Relaxed structures from a DFT study of gaseous Fe(OH)2; name: dihydroxoiron

They can include metastable forms and fragments. An ion may have rearranged or come apart. Learned potentials proposed many of the starting structures.

The neutral form of Fe(OH)2 (1 Fe, 2 H and 2 O atoms, quintet), relaxed in ωB97X-D3(BJ):
5
pbc="F F F"
Fe -0.108 -0.119 0.002
O -1.456 1.054 0.136
H -1.561 1.812 0.708
O 1.192 -1.344 -0.123
H 1.933 -1.402 -0.723

The cation of Fe(OH)2 (1 Fe, 2 H and 2 O atoms, charge +1, sextet), relaxed in ωB97X-D3(BJ):
5
pbc="F F F"
Fe -0.257 -0.171 -0.343
O -1.219 1.056 0.331
H -1.706 1.763 0.764
O 1.174 -1.084 -0.392
H 2.008 -1.564 -0.36

The anion of Fe(OH)2 (1 Fe, 2 H and 2 O atoms, charge -1, quartet), relaxed in ωB97X-D3(BJ):
5
pbc="F F F"
Fe -0.151 -0.136 -0.07
O -1.507 1.121 0.087
H -1.329 1.73 0.809
O 1.061 -1.525 -0.286
H 1.926 -1.189 -0.539
